Relaxed structures: monolayer ZrNCl on HfTe2

The learned potential PET-MAD placed the sheet on the contact. DFT then relaxed the sheet and the contact's outer planes.

The sheet on a slab of the contact (Cl18Hf14N18Te28Zr18), relaxed in r2SCAN+rVV10:
96
Lattice="10.8109 0 0 -5.4055 9.3626 0 0 0 33.9442" pbc="T T F"
Te 6.178 0.892 7.077
Te -0.772 2.229 7.077
Te 3.089 3.567 7.077
Te 6.95 4.904 7.077
Te 0 6.242 7.077
Te 3.861 7.579 7.077
Te -3.089 8.917 7.077
Hf 8.494 0.446 8.775
Hf 1.544 1.783 8.775
Hf 5.406 3.121 8.775
Hf -1.544 4.458 8.775
Hf 2.317 5.796 8.775
Hf 6.178 7.133 8.775
Hf -0.772 8.471 8.775
Te 0 0 10.47
Te 3.861 1.337 10.47
Te 7.722 2.675 10.47
Te 0.772 4.013 10.47
Te 4.633 5.35 10.47
Te -2.317 6.688 10.47
Te 1.544 8.025 10.47
Te 6.183 0.891 13.761
Te -0.771 2.225 13.757
Te 3.096 3.569 13.755
Te 6.952 4.903 13.75
Te 0.001 6.245 13.756
Te 3.863 7.583 13.754
Te -3.081 8.916 13.752
Hf 1.551 1.781 15.447
Hf -1.548 4.459 15.447
Hf 2.321 5.803 15.449
Hf 6.183 7.134 15.445
Hf 8.498 0.446 15.458
Hf 5.41 3.125 15.453
Hf -0.769 8.47 15.457
Te 3.871 1.343 17.147
Te 0.772 4.012 17.124
Te 4.637 5.36 17.147
Te -5.392 9.356 17.145
Te 7.725 2.671 17.152
Te -2.319 6.683 17.151
Te 1.543 8.026 17.156
Cl 2.78 0.9 20.698
Cl 6.397 0.905 20.68
Cl 9.995 0.918 20.696
Cl 1 4.025 20.717
Cl 4.595 4.011 20.694
Cl 8.207 4.038 20.691
Cl -0.797 7.147 20.689
Cl 2.806 7.139 20.689
Cl 6.397 7.147 20.682
Zr -0.809 2.987 22.501
Zr 2.795 2.983 22.502
Zr 6.398 2.985 22.493
Zr -2.609 6.106 22.493
Zr 0.997 6.106 22.499
Zr 4.598 6.106 22.494
Zr -4.412 9.227 22.496
Zr -0.808 9.225 22.493
Zr 2.796 9.229 22.493
N 4.598 1.941 22.949
N 8.198 1.947 22.949
N 6.4 5.066 22.946
N -2.61 8.185 22.947
N 0.997 8.188 22.947
N 4.597 8.187 22.947
N 0.991 1.944 22.955
N -0.807 5.069 22.952
N 2.8 5.065 22.953
N -0.81 2.987 24.666
N 2.796 2.984 24.666
N 6.397 2.986 24.662
N -2.611 6.106 24.663
N 0.996 6.107 24.665
N 4.599 6.108 24.663
N -4.411 9.226 24.664
N -0.807 9.224 24.662
N 2.797 9.229 24.662
Zr 0.993 1.944 25.12
Zr 4.598 1.943 25.118
Zr 8.199 1.946 25.117
Zr -0.808 5.068 25.119
Zr 2.798 5.066 25.119
Zr 6.399 5.066 25.116
Zr -2.61 8.185 25.117
Zr 0.995 8.188 25.117
Zr 4.598 8.187 25.117
Cl 2.797 0.903 26.921
Cl 6.399 0.904 26.921
Cl 10.003 0.904 26.921
Cl 0.994 4.026 26.922
Cl 4.598 4.026 26.921
Cl 8.199 4.026 26.921
Cl -0.808 7.146 26.921
Cl 2.797 7.148 26.921
Cl 6.4 7.146 26.921
